Relaxed surfaces of ZnBa23Sb8B8O24 (P3m1)

Miller indices refer to the conventional cell with roughly a = 11.0 Å, c = 14.6 Å. A slab's termination, or an adsorbate's site, needn't be the most stable one. Unless it was free, the lattice is the bulk crystal's, which may come from another functional.

A (0001) slab (16 B, 46 Ba, 48 O, 16 Sb and 2 Zn atoms), relaxed in r2SCAN with the first 56 atoms held:
128
Lattice="11.1326 0 0 0 19.2822 0 0 0 30.5916" pbc="T T F"
Sb 0 0 13.598
Sb 2.482 4.995 13.631
Sb 8.651 4.995 13.631
Sb 0 9.293 13.631
Sb 5.566 9.641 13.598
Sb 3.085 14.636 13.631
Sb 8.048 14.636 13.631
Sb 5.566 18.934 13.631
Zn 0 6.427 13.758
Zn 5.566 16.069 13.758
Ba 2.737 1.58 15.322
Ba 8.396 1.58 15.322
Ba 5.566 6.481 15.322
Ba 2.829 11.221 15.322
Ba 8.303 11.221 15.322
Ba 0 16.122 15.322
O 4.362 2.518 17.212
O 6.771 2.518 17.212
B 5.566 3.214 17.216
O 5.566 4.604 17.212
Ba 2.569 4.944 17.225
Ba 8.564 4.944 17.225
Ba 0 9.394 17.225
O 1.204 12.16 17.212
O 9.928 12.16 17.212
B 0 12.855 17.216
O 0 14.245 17.212
Ba 2.997 14.585 17.225
Ba 8.135 14.585 17.225
Ba 5.566 19.035 17.225
O 1.204 2.484 17.314
O 9.928 2.484 17.314
O 4.017 7.356 17.314
O 7.115 7.356 17.314
O 2.813 9.442 17.314
O 8.32 9.442 17.314
O 4.362 12.125 17.314
O 6.771 12.125 17.314
O 1.549 16.997 17.314
O 9.584 16.997 17.314
O 2.754 19.083 17.314
O 8.379 19.083 17.314
Ba 0 0 17.416
Ba 5.566 9.641 17.416
B 0 3.166 17.474
B 2.825 8.058 17.474
B 8.308 8.058 17.474
B 5.566 12.807 17.474
B 2.742 17.699 17.474
B 8.391 17.699 17.474
O 0 4.505 17.776
O 1.665 7.389 17.776
O 9.468 7.389 17.776
O 5.566 14.146 17.776
O 3.901 17.03 17.776
O 7.231 17.03 17.776
Ba 0 12.838 8.233
Ba 0 0.078 9.684
Ba 5.566 9.575 9.737
Ba 5.566 0.039 9.801
Ba 2.758 4.792 9.786
Ba 8.375 4.792 9.786
Ba 0 9.308 9.919
O 1.513 11.973 9.862
O 9.62 11.973 9.862
O 0 14.586 9.859
Ba 3 14.628 9.946
Ba 8.133 14.628 9.946
O 2.779 0.226 10.016
O 8.353 0.226 10.016
O 1.585 2.293 10.028
O 9.547 2.293 10.028
O 4.373 7.14 10.012
O 6.759 7.14 10.012
O 2.712 9.902 10.033
O 8.421 9.902 10.033
B 2.751 11.262 9.991
B 8.382 11.262 9.991
O 3.906 11.986 10.034
O 7.227 11.986 10.034
B 0 16.017 10.003
B 2.775 1.602 10.114
B 8.358 1.602 10.114
O 0 4.964 10.059
B 0 6.327 10.144
B 5.566 6.445 10.092
O 1.2 16.654 10.05
O 9.933 16.654 10.05
O 4.371 16.834 10.134
O 6.761 16.834 10.134
O 5.566 5.072 10.229
O 1.196 7.032 10.159
O 9.937 7.032 10.159
O 5.566 14.767 10.223
B 5.566 16.161 10.185
O 3.966 2.291 10.267
O 7.166 2.291 10.267
Ba 0 3.143 11.891
Ba 5.566 3.247 11.94
Ba 2.881 8.023 11.907
Ba 8.251 8.023 11.907
Ba 5.566 12.718 11.925
Ba 2.697 17.793 11.907
Ba 8.435 17.793 11.907
Ba 0 12.819 11.953
Ba 2.908 1.661 19.248
Ba 8.224 1.661 19.248
Ba 5.566 6.311 19.252
Ba 2.587 11.378 19.33
Ba 8.546 11.378 19.33
Ba 0 15.818 19.33
Ba 0 6.434 19.501
Ba 5.566 16.062 19.503
Sb 0 0.018 21.081
Sb 0 9.556 21.125
Sb 5.566 9.626 21.066
Sb 2.824 14.502 21.125
Sb 8.309 14.502 21.125
Sb 5.566 0.1 21.272
Sb 2.841 4.778 21.269
Sb 8.291 4.778 21.269
Ba 0 3.167 22.337
Ba 2.764 8.115 22.332
Ba 8.368 8.115 22.332
Ba 5.566 12.894 22.289
Ba 2.751 17.605 22.322
Ba 8.382 17.605 22.322
Ba 5.566 3.219 22.581

A (11-20) slab (16 B, 46 Ba, 48 O, 16 Sb and 2 Zn atoms), relaxed in r2SCAN with the first 40 atoms held:
128
Lattice="14.7916 0 0 0 19.2822 0 0 0 26.9427" pbc="T T F"
O 11.1 2.526 11.89
O 3.607 7.123 11.892
O 11.073 12.159 11.893
O 3.709 16.798 11.893
O 3.709 2.285 12.237
O 11.26 7.338 12.265
O 11.1 16.979 12.275
O 4.171 11.893 12.353
Sb 0.026 14.288 13.17
Ba 3.62 14.338 13.257
O 3.709 0.199 13.442
B 3.869 1.583 13.43
Ba 8.99 1.594 13.448
Ba 13.152 1.58 13.424
Sb 7.481 4.853 13.415
Ba 5.743 7.975 13.368
Ba 11.07 14.44 13.434
Ba 1.717 17.702 13.425
Ba 11.07 4.799 13.508
B 11.151 8.033 13.469
Ba 1.717 8.061 13.518
O 11.1 9.419 13.466
O 3.709 9.84 13.501
B 3.869 11.224 13.513
Ba 8.99 11.235 13.494
Ba 13.152 11.221 13.519
Sb 7.481 14.494 13.528
B 11.151 17.674 13.474
O 11.1 19.06 13.476
Ba 5.743 17.616 13.575
Ba 3.62 4.697 13.685
Sb 0.026 4.646 13.773
O 4.171 2.252 14.589
O 11.1 7.338 14.668
O 3.709 11.926 14.705
O 11.26 16.979 14.678
O 11.073 2.518 15.05
O 3.709 7.157 15.05
O 11.1 12.167 15.053
O 3.607 16.764 15.05
O 0.983 0.982 7.207
O 11.255 18.982 7.705
Sb 7.404 4.7 7.811
B 1.867 1.329 8.043
Ba 13.188 1.538 8.021
Ba 11.334 13.929 7.984
Ba 9.012 1.977 8.132
B 10.999 17.794 8.053
Ba 5.904 7.638 8.2
Ba 1.367 17.291 8.175
Sb 14.59 14.239 8.36
O 10.75 16.645 8.506
Ba 3.137 13.596 8.582
O 2.79 1.679 8.831
O 4.281 11.726 9.182
O 11.39 7.558 9.327
O 11.339 2.415 9.497
O 10.801 12.214 9.508
O 3.301 16.78 9.526
O 3.991 7.091 9.552
Ba 9.485 6.32 10.189
Ba 11.019 9.736 10.417
Ba 13.133 6.705 10.509
Sb 7.489 0.023 10.559
Ba 5.795 3.633 10.592
Ba 3.53 9.778 10.569
O 4.126 14.791 10.632
Sb 14.668 19.269 10.584
B 11.326 3.202 10.68
O 11.528 4.538 10.687
B 3.714 6.416 10.706
Ba 6.007 12.522 10.728
Zn 0.001 12.672 10.651
B 10.951 12.859 10.711
O 10.983 14.281 10.67
B 3.723 16.099 10.673
Ba 3.979 19.184 10.684
O 3.56 5.02 10.779
Sb 7.471 9.399 10.761
Sb 0.035 10.051 10.796
Ba 11.025 0.095 10.888
Ba 1.773 3.259 10.929
Ba 13.173 16 10.889
Ba 8.968 16.119 10.922
Ba 8.968 6.478 16.02
Ba 1.773 12.9 16.014
Sb 0.035 0.41 16.146
Ba 13.173 6.359 16.054
Ba 11.025 9.736 16.054
Ba 6.007 2.881 16.215
B 10.951 3.218 16.232
O 3.56 14.661 16.163
B 3.714 16.058 16.237
Sb 7.471 19.04 16.181
Zn 0.001 3.031 16.292
O 10.983 4.64 16.273
O 4.126 5.149 16.311
B 3.723 6.458 16.27
Ba 3.979 9.543 16.259
B 11.326 12.843 16.263
O 11.528 14.18 16.255
Ba 3.53 0.137 16.374
Sb 14.668 9.628 16.359
Sb 7.489 9.664 16.383
Ba 5.795 13.274 16.351
Ba 13.133 16.346 16.434
Ba 11.019 0.095 16.526
Ba 9.485 15.961 16.754
O 10.801 2.573 17.435
O 3.301 7.139 17.417
O 11.339 12.056 17.446
O 3.991 16.732 17.391
O 11.39 17.199 17.616
O 4.281 2.085 17.761
O 2.79 11.32 18.111
Ba 3.137 3.954 18.361
O 10.75 7.004 18.436
Sb 14.59 4.598 18.582
Ba 5.904 17.279 18.742
Ba 1.367 7.65 18.767
Ba 9.012 11.618 18.811
B 10.999 8.153 18.89
B 1.867 10.97 18.9
Ba 13.188 11.179 18.921
Ba 11.334 4.288 18.958
Sb 7.404 14.341 19.132
O 11.255 9.341 19.237
O 0.983 10.623 19.736

A (0001) slab (8 B, 23 Ba, 24 O, 8 Sb and 1 Zn atoms), relaxed in r2SCAN with the first 28 atoms held:
64
Lattice="11.1326 0 0 -5.5663 9.6411 0 0 0 28.6306" pbc="T T F"
Sb 0 0 11.637
Sb -2.482 4.995 11.67
Sb 2.482 4.995 11.67
Sb 0 9.293 11.67
Zn 0 6.427 11.797
Ba 2.737 1.58 13.361
Ba 8.396 1.58 13.361
Ba 5.566 6.481 13.361
O 4.362 2.518 15.251
O 6.771 2.518 15.251
B 5.566 3.214 15.255
O 5.566 4.604 15.251
Ba -2.569 4.944 15.264
Ba 2.569 4.944 15.264
Ba 0 9.394 15.264
O -1.204 2.484 15.353
O 1.204 2.484 15.353
O -4.017 7.356 15.353
O 4.017 7.356 15.353
O -2.813 9.442 15.353
O 2.813 9.442 15.353
Ba 0 0 15.455
B 0 3.166 15.513
B -2.825 8.058 15.513
B 2.825 8.058 15.513
O 0 4.505 15.815
O -1.665 7.389 15.815
O 1.665 7.389 15.815
Ba 0 0 7.562
Ba -2.754 4.837 7.704
Ba 2.754 4.837 7.704
Ba 0 9.607 7.704
O 2.786 0.229 7.987
O 8.347 0.229 7.987
O 1.591 2.298 7.987
O 9.542 2.298 7.987
O 4.372 7.114 7.987
O 6.761 7.114 7.987
B 2.78 1.605 8.067
B 8.352 1.605 8.067
O 0 5.047 8.074
B 0 6.427 8.089
B 5.566 6.431 8.067
O -1.196 7.118 8.074
O 1.196 7.118 8.074
O 3.973 2.294 8.2
O 7.16 2.294 8.2
O 5.566 5.054 8.2
Ba 0 3.151 9.781
Ba -2.838 8.066 9.781
Ba 2.838 8.066 9.781
Ba 5.566 3.214 9.861
Ba 2.907 1.678 17.284
Ba 8.226 1.678 17.284
Ba 5.566 6.285 17.284
Ba 0 6.427 17.545
Sb 0 0 19.11
Sb 5.566 0.056 19.305
Sb 2.832 4.793 19.305
Sb 8.301 4.793 19.305
Ba 0 3.152 20.485
Ba -2.836 8.065 20.485
Ba 2.836 8.065 20.485
Ba 5.566 3.214 20.678

A (10-12) slab (16 B, 46 Ba, 48 O, 16 Sb and 2 Zn atoms), relaxed in r2SCAN with the first 51 atoms held:
128
Lattice="11.1326 0 0 0 24.3022 0 0 0 27.4301" pbc="T T F"
Ba 5.566 17.083 11.616
Ba 2.83 23.404 11.892
Ba 8.302 23.404 11.892
Ba 2.997 7.479 12.094
Ba 8.135 7.479 12.094
O 0 19.739 12.083
Sb 5.566 1.349 12.225
Sb 0 13.494 12.217
Ba 2.746 19.583 12.2
Ba 8.386 19.583 12.2
O 5.566 19.851 12.233
O 0 7.202 12.29
Sb 5.566 13.608 12.259
Sb 0 1.093 12.463
Ba 2.829 3.652 12.631
Ba 8.303 3.652 12.631
O 5.566 7.466 12.798
Ba 0 9.854 12.948
B 0 6.101 13.14
Ba 5.566 10.09 13.06
B 5.566 6.22 13.374
O 1.204 5.547 13.56
O 9.928 5.547 13.56
O 4.362 5.582 13.662
O 6.771 5.582 13.662
O 1.586 17.587 13.768
O 9.546 17.587 13.768
O 3.99 17.684 13.895
O 7.143 17.684 13.895
B 2.785 17.066 14.231
B 8.347 17.066 14.231
Zn 0 23.198 14.308
Ba 2.76 13.21 14.466
Ba 8.372 13.21 14.466
Ba 5.566 19.555 14.839
Ba 0 19.514 14.875
O 2.788 15.935 15.035
O 8.344 15.935 15.035
Ba 0 15.727 15.128
Sb 2.482 21.984 15.079
Sb 8.651 21.984 15.079
Ba 5.566 15.707 15.172
Ba 0 3.36 15.253
O 2.813 3.453 15.295
O 8.32 3.453 15.295
Ba 5.566 3.673 15.255
Sb 2.727 9.706 15.253
Sb 8.406 9.706 15.253
Ba 5.566 24.193 15.517
Ba 2.68 6.171 15.773
Ba 8.453 6.171 15.773
O 3.975 0.915 8.219
O 7.158 0.915 8.219
B 2.772 0.353 8.518
B 8.361 0.353 8.518
O 1.572 1.021 8.456
O 9.561 1.021 8.456
Ba 5.566 2.777 8.594
Ba 0 2.829 8.826
Ba 2.812 20.678 8.769
Ba 8.32 20.678 8.769
O 2.757 23.308 8.973
O 8.376 23.308 8.973
Sb 3.053 5.527 9.247
Sb 8.08 5.527 9.247
Ba 0 23.442 9.316
Ba 5.566 23.476 9.258
Ba 5.566 10.805 9.398
Ba 0 11.354 9.431
Zn 5.566 5.995 9.485
O 2.757 11.38 9.546
O 8.375 11.38 9.546
Sb 2.831 17.347 9.472
Sb 8.302 17.347 9.472
Ba 0 7.418 9.771
Ba 2.871 14.041 10.171
Ba 8.261 14.041 10.171
B 2.716 10.276 10.388
B 8.417 10.276 10.388
O 1.503 9.606 10.609
O 9.63 9.606 10.609
O 1.196 21.275 10.661
O 4.371 21.301 10.716
O 6.762 21.301 10.716
O 9.936 21.275 10.661
O 3.873 9.815 10.989
O 7.259 9.815 10.989
B 0 20.754 11.148
B 5.566 20.804 11.231
Ba 0 17.111 11.464
B 2.84 2.529 16.33
B 8.293 2.529 16.33
O 4.03 1.873 16.631
O 7.103 1.873 16.631
O 1.212 13.598 16.702
O 4.356 13.564 16.693
O 6.777 13.564 16.693
O 9.921 13.598 16.702
O 1.706 2.235 17.055
O 9.427 2.235 17.055
B 0 13.032 17.111
B 5.566 12.978 17.078
Ba 5.566 9.064 17.253
Ba 0 9.178 17.376
Ba 2.786 15.941 17.704
Ba 8.346 15.941 17.704
O 5.566 11.822 17.849
Sb 5.566 5.831 17.885
Sb 0 5.96 17.9
O 0 11.907 17.925
Ba 2.785 11.949 17.959
Ba 8.347 11.949 17.959
Sb 0 17.822 17.961
Sb 5.566 17.849 17.97
Ba 2.547 24.039 17.959
Ba 8.586 24.039 17.959
O 5.566 24.224 18.277
B 5.566 22.829 18.532
Ba 5.566 2.407 18.637
O 4.353 22.202 18.601
O 6.78 22.202 18.601
Ba 2.703 20.355 18.696
Ba 8.429 20.355 18.696
Ba 0 2.643 18.86
O 0 0.038 18.982
O 1.208 22.281 19.23
O 9.924 22.281 19.23
B 0 22.933 19.189

A (01-11) slab (16 B, 46 Ba, 48 O, 16 Sb and 2 Zn atoms), relaxed in r2SCAN with the first 57 atoms held:
128
Lattice="11.1326 0 0 -5.5663 17.6562 0 0 0 32.0105" pbc="T T F"
O 0 5.772 12.231
Ba -2.83 17.145 12.2
Ba 2.83 17.145 12.2
Zn 5.566 1.883 12.59
B 5.566 6.777 13.294
B 0 6.534 13.394
Ba -2.68 9.166 13.526
Ba 2.68 9.166 13.526
Sb 3.085 2.559 13.86
Sb 8.048 2.559 13.86
Sb 0 11.496 13.918
O -1.204 6.911 13.979
O 1.204 6.911 13.979
O 4.362 7.015 13.952
O 6.771 7.015 13.952
Sb 5.566 11.446 14.029
O -4.365 15.943 14.113
O -1.204 15.916 14.121
O 1.204 15.916 14.121
O 4.365 15.943 14.113
Ba -2.806 13.666 14.484
Ba 2.806 13.666 14.484
B 0 16.297 14.703
B 5.566 16.362 14.664
Ba 2.829 5.84 15.797
Ba 8.303 5.84 15.797
O 5.566 17.213 15.769
O 0 17.055 15.869
Ba 5.566 8.457 15.977
Ba -2.746 17.159 16.034
Ba 2.746 17.159 16.034
O 2.813 8.48 16.199
O 8.32 8.48 16.199
Ba 0 2.132 16.263
Ba 5.566 2.166 16.307
Ba 0 8.432 16.289
B -2.825 9.37 17.272
B 2.825 9.37 17.272
Ba 0 12.025 17.488
O -1.665 9.988 17.667
O 1.665 9.988 17.667
Ba 5.566 11.896 17.714
O 4.017 9.62 17.947
O 7.115 9.62 17.947
Sb -2.84 14.182 18.039
Sb 2.84 14.182 18.039
O 3.98 0.914 18.144
O 7.153 0.914 18.144
O 1.577 1.048 18.057
O 9.556 1.048 18.057
Sb 5.566 5.259 18.062
Sb 0 5.476 18.336
Ba 5.566 16.386 18.481
Ba 0 16.32 18.556
B 2.781 1.336 18.699
B 8.352 1.336 18.699
Ba 5.566 8.429 19.768
O 2.691 3.383 7.953
O 8.442 3.383 7.953
Ba 0 2.871 8.083
Ba 5.566 14.649 8.449
Ba 5.566 3.058 8.479
Ba 0 15.084 8.64
B 2.71 4.166 9.056
B 8.423 4.166 9.056
O 3.895 4.757 9.524
O 7.237 4.757 9.524
Ba 5.566 6.859 9.466
Ba 0 6.7 9.725
O 1.519 4.386 9.803
O 9.614 4.386 9.803
O -1.567 13.694 9.916
O 1.567 13.694 9.916
Sb -2.73 8.931 10.045
Sb 2.73 8.931 10.045
O -4.003 13.501 9.986
O 4.003 13.501 9.986
Sb 5.566 17.568 9.979
Ba 0 11.153 10.276
Ba 5.566 11.078 10.447
Sb 5.566 0.228 10.452
B -2.789 13.84 10.572
B 2.789 13.84 10.572
Ba 0 3.193 11.693
Ba 2.996 5.605 11.887
Ba 8.136 5.605 11.887
O -2.789 14.389 11.854
O 2.789 14.389 11.854
O 5.566 6.298 12.002
Ba 5.566 14.514 12.091
Ba 0 14.499 12.16
O 2.776 2.043 19.901
O 8.357 2.043 19.901
Ba -2.565 10.889 19.913
Ba 2.565 10.889 19.913
Ba 0 2.214 20.11
Ba 5.566 2.155 20.108
O 0 11.68 20.141
Ba 2.837 4.774 20.202
Ba 8.296 4.774 20.202
O 5.566 11.053 20.278
Zn 0 7.191 20.738
B 5.566 11.674 21.516
B 0 12.012 21.474
Ba -2.818 14.437 21.602
Ba 2.818 14.437 21.602
Sb -2.387 7.851 21.883
Sb 2.387 7.851 21.883
Sb 5.566 16.763 21.997
O 4.344 11.957 22.129
O 6.789 11.957 22.129
O -1.219 12.153 22.144
O 1.219 12.153 22.144
Sb 0 16.735 22.055
O 4.349 3.553 22.244
O 6.783 3.553 22.244
O 1.218 3.512 22.26
O 9.915 3.512 22.26
Ba 2.787 1.228 22.438
Ba 8.346 1.228 22.438
B 0 3.851 22.894
B 5.566 3.925 22.867
Ba -2.697 10.829 23.533
Ba 2.697 10.829 23.533
Ba 2.734 4.996 23.885
Ba 8.398 4.996 23.885
O 5.566 4.63 24.028
O 0 4.499 24.089

A (01-12) slab (16 B, 46 Ba, 48 O, 16 Sb and 2 Zn atoms), relaxed in r2SCAN with the first 51 atoms held:
128
Lattice="11.1326 0 0 0 24.3022 0 0 0 27.386" pbc="T T F"
Ba 2.83 16.908 11.564
Ba 8.302 16.908 11.564
Ba 0 10.63 11.873
Ba 5.566 10.593 11.965
Ba 0 2.32 12.146
O 2.778 14.229 12.096
O 8.354 14.229 12.096
Sb 2.482 20.355 12.11
Sb 8.651 20.355 12.11
Sb 2.727 8.404 12.188
Sb 8.406 8.404 12.188
O 2.754 2.415 12.348
O 8.379 2.415 12.348
Ba 0 14.421 12.28
Ba 5.566 14.374 12.273
Ba 5.566 2.399 12.449
Ba 5.566 6.186 12.385
Ba 0 6.14 12.642
Ba 2.737 24.093 12.846
Ba 8.396 24.093 12.846
B 2.742 3.61 13.064
B 8.391 3.61 13.064
O 3.901 4.326 13.232
O 7.231 4.326 13.232
O 1.549 4.071 13.618
O 9.584 4.071 13.618
O 1.204 16.387 13.785
O 4.365 16.41 13.768
O 6.768 16.41 13.768
O 9.928 16.387 13.785
B 5.566 16.988 14.148
B 0 16.94 14.207
Ba 0 20.798 14.548
Ba 5.566 20.752 14.518
Ba 2.806 14.386 14.875
Ba 8.326 14.386 14.875
O 5.566 18.158 14.908
O 5.566 6.614 14.987
Sb 0 12.151 15.062
O 0 18.042 15.055
Ba 2.997 5.93 15.157
Ba 8.135 5.93 15.157
Sb 5.566 12.14 15.184
Ba 2.746 18.195 15.176
Ba 8.386 18.195 15.176
Sb 0 24.298 15.175
Sb 5.566 0.292 15.362
O 0 6.191 15.374
Ba 2.68 9.823 15.467
Ba 8.453 9.823 15.467
Ba 0 3.553 15.731
O 1.208 8.74 8.279
O 9.925 8.74 8.279
O 4.355 8.641 8.368
O 6.777 8.641 8.368
B 0 9.354 8.432
B 5.566 9.237 8.559
Ba 2.73 6.743 8.709
Ba 8.402 6.743 8.709
O 0 10.742 8.844
Ba 5.566 13.191 8.813
Ba 0 13.293 8.808
O 5.566 10.597 9.034
Ba 2.797 10.442 9.246
Ba 8.336 10.442 9.246
O 0 23.066 9.205
Sb 5.566 4.274 9.339
Sb 0 4.312 9.443
Ba 2.55 22.569 9.435
Ba 8.583 22.569 9.435
Sb 5.566 16.552 9.466
Ba 2.857 2.333 9.642
Ba 8.276 2.333 9.642
Sb 0 16.963 9.614
O 5.566 22.405 9.61
Ba 5.566 19.882 10.17
B 0 23.999 10.208
B 5.566 23.605 10.325
O 1.214 0.155 10.729
O 9.918 0.155 10.729
O 3.982 12.646 10.745
O 7.15 12.646 10.745
O 1.583 12.728 10.658
O 9.549 12.728 10.658
O 4.344 24.188 10.683
O 6.789 24.188 10.683
Zn 0 19.083 11.115
B 2.787 13.205 11.174
B 8.346 13.205 11.174
B 5.566 7.451 16.07
B 0 7.24 16.261
O 4.368 7.881 16.646
O 6.764 7.881 16.646
O 1.199 7.781 16.724
O 9.933 7.781 16.724
O 3.998 20.487 16.699
O 7.134 20.487 16.699
O 1.575 20.449 16.787
O 9.558 20.449 16.787
B 2.787 21.061 17.099
B 8.346 21.061 17.099
Ba 2.83 0.612 17.158
Ba 8.302 0.612 17.158
Ba 0 18.125 17.735
Ba 5.566 18.126 17.672
Zn 5.566 3.776 17.846
O 2.794 22.253 17.825
O 8.338 22.253 17.825
Ba 5.566 10.159 18.043
Sb 2.797 16.211 18.006
Sb 8.336 16.211 18.006
Ba 0 22.123 17.983
Ba 5.566 22.141 17.959
Sb 3.026 3.884 18.108
Sb 8.107 3.884 18.108
Ba 0 10.125 18.106
O 2.777 9.922 18.396
O 8.355 9.922 18.396
Ba 2.843 7.388 18.581
Ba 8.289 7.388 18.581
Ba 0 13.806 18.66
Ba 5.566 13.797 18.73
B 2.781 11.28 18.876
B 8.352 11.28 18.876
O 1.567 11.88 19.046
O 9.566 11.88 19.046
O 3.988 11.868 19.093
O 7.145 11.868 19.093

A (10-11) slab (16 B, 46 Ba, 48 O, 16 Sb and 2 Zn atoms), relaxed in r2SCAN with the first 61 atoms held:
128
Lattice="11.1326 0 0 5.5663 17.6562 0 0 0 32.1231" pbc="T T F"
Ba 11.133 15.584 12.147
Ba 5.566 15.289 12.249
Ba 5.566 4.007 12.305
Ba 11.133 4.102 12.335
O 8.379 15.39 12.258
O 13.886 15.39 12.258
Zn 5.566 10.765 12.841
B 8.391 14.768 13.504
B 13.874 14.768 13.504
Ba 11.133 12.104 13.651
Sb 8.048 9.876 13.972
Sb 14.217 9.876 13.972
O 9.584 14.251 14.005
O 12.682 14.251 14.005
Sb 5.566 0.917 14.094
Sb 11.133 1.039 14.096
O 3.98 5.292 14.197
O 7.153 5.292 14.197
O 7.231 14.656 14.23
O 15.034 14.656 14.23
O 9.556 5.427 14.285
O 12.709 5.427 14.285
Ba 5.566 7.479 14.601
Ba 11.133 7.505 14.552
B 2.781 4.955 14.807
B 8.352 4.955 14.807
O 2.778 4.156 15.941
O 8.354 4.156 15.941
Ba 8.135 12.859 15.977
Ba 14.13 12.859 15.977
Ba 11.133 15.383 15.994
Ba 5.566 15.642 16.02
Ba 5.566 3.99 16.098
Ba 11.133 3.986 16.146
Ba 2.806 1.397 16.31
Ba 8.326 1.397 16.31
O 11.133 12.663 16.255
O 5.566 13.081 16.646
B 11.133 11.907 17.422
B 5.566 12.097 17.603
Ba 8.303 9.428 17.756
Ba 13.962 9.428 17.756
O 9.928 11.524 18.002
O 12.337 11.524 18.002
Sb 5.566 7.121 18.139
O 4.362 11.591 18.087
O 6.771 11.591 18.087
O 1.204 2.637 18.221
O 9.928 2.637 18.221
O 4.365 2.655 18.243
O 6.768 2.655 18.243
Sb 8.406 16.009 18.216
Sb 13.859 16.009 18.216
Sb 11.133 6.958 18.448
Ba 2.83 4.891 18.57
Ba 8.302 4.891 18.57
B 5.566 2.321 18.849
B 11.133 2.258 18.805
Ba 8.453 12.848 19.882
Ba 13.812 12.848 19.882
O 11.133 1.497 19.969
O 5.566 0.206 8.105
O 11.133 0.153 8.123
Ba 2.782 0.702 8.291
Ba 8.351 0.702 8.291
Ba 2.768 6.5 8.571
Ba 8.364 6.5 8.571
B 5.566 17.158 9.317
B 11.133 17.199 9.288
Ba 8.377 14.611 9.795
Ba 13.888 14.611 9.795
O 6.783 16.811 9.949
O 9.914 16.85 9.921
O 12.352 16.85 9.921
O 15.482 16.811 9.949
O 4.344 7.714 10.036
O 6.789 7.714 10.036
O 9.912 7.75 10.082
O 12.353 7.75 10.082
Sb 11.133 12.435 10.095
Sb 2.755 3.621 10.151
Sb 8.378 3.621 10.151
Ba 8.423 10.128 10.482
Ba 13.842 10.128 10.482
Sb 5.566 12.182 10.526
B 5.566 7.426 10.641
B 11.133 7.486 10.698
Ba 2.695 0.442 11.943
Ba 8.438 0.442 11.943
O 5.566 6.792 11.883
O 11.133 6.921 11.974
Ba 2.829 6.688 12.178
Ba 8.304 6.688 12.178
O 5.566 1.641 20.064
Ba 5.566 10.305 20.115
Ba 2.747 1.384 20.167
Ba 8.386 1.384 20.167
O 8.307 10.043 20.317
Ba 11.133 9.995 20.29
O 13.958 10.043 20.317
Ba 5.566 16.414 20.344
Ba 11.133 16.5 20.386
Zn 11.133 5.406 20.994
Ba 5.566 6.942 21.714
B 8.269 9.636 21.658
B 13.996 9.636 21.658
Sb 2.512 4.581 21.999
Sb 8.621 4.581 21.999
Sb 5.566 13.301 22.066
Sb 11.133 13.486 22.098
O 4.089 9.192 22.173
O 7.044 9.192 22.173
O 1.568 0.038 22.329
O 9.565 0.038 22.329
O 3.997 0.18 22.41
O 7.135 0.18 22.41
O 9.403 9.732 22.414
O 12.862 9.732 22.414
Ba 5.566 2.353 22.502
Ba 11.133 2.257 22.608
B 8.345 17.419 23.01
B 13.92 17.419 23.01
Ba 5.566 10.466 23.728
Ba 11.133 10.64 23.832
Ba 5.566 16.168 23.988
Ba 11.133 16.264 24.044
O 8.338 16.774 24.201
O 13.927 16.774 24.201
